Relaxed crystal structures

CaAl2C2 (P-3m1), relaxed in PBE:
{"group": "P-3m1", "cell": {"a": 3.476, "c": 6.271}, "sites": [["Ca", "1a", 0, 0, 0], ["Al", "2d", "1/3", "2/3", 0.6359], ["C", "2d", "1/3", "2/3", 0.2883]]}

CaGa2Ge2 (P-3m1), relaxed in r2SCAN:
{"group": "P-3m1", "cell": {"a": 4.174, "c": 7.173}, "sites": [["Ca", "1a", 0, 0, 0], ["Ga", "2d", "1/3", "2/3", 0.6375], ["Ge", "2d", "1/3", "2/3", 0.261]]}

CaAl2Sn2 (P-3m1), relaxed in r2SCAN:
{"group": "P-3m1", "cell": {"a": 4.476, "c": 7.571}, "sites": [["Ca", "1a", 0, 0, 0], ["Al", "2d", "1/3", "2/3", 0.6273], ["Sn", "2d", "1/3", "2/3", 0.2549]]}

CaGa2Ge2 (I4/mmm), relaxed in r2SCAN:
{"group": "I4/mmm", "cell": {"a": 4.251, "c": 11.745}, "sites": [["Ca", "2a", 0, 0, 0], ["Ga", "4d", 0, 0.5, 0.25], ["Ge", "4e", 0, 0, 0.3822]]}

CaZn2Ge2 (I4/mmm), relaxed in r2SCAN:
{"group": "I4/mmm", "cell": {"a": 4.257, "c": 10.583}, "sites": [["Ca", "2a", 0, 0, 0], ["Zn", "4d", 0, 0.5, 0.25], ["Ge", "4e", 0, 0, 0.3827]]}
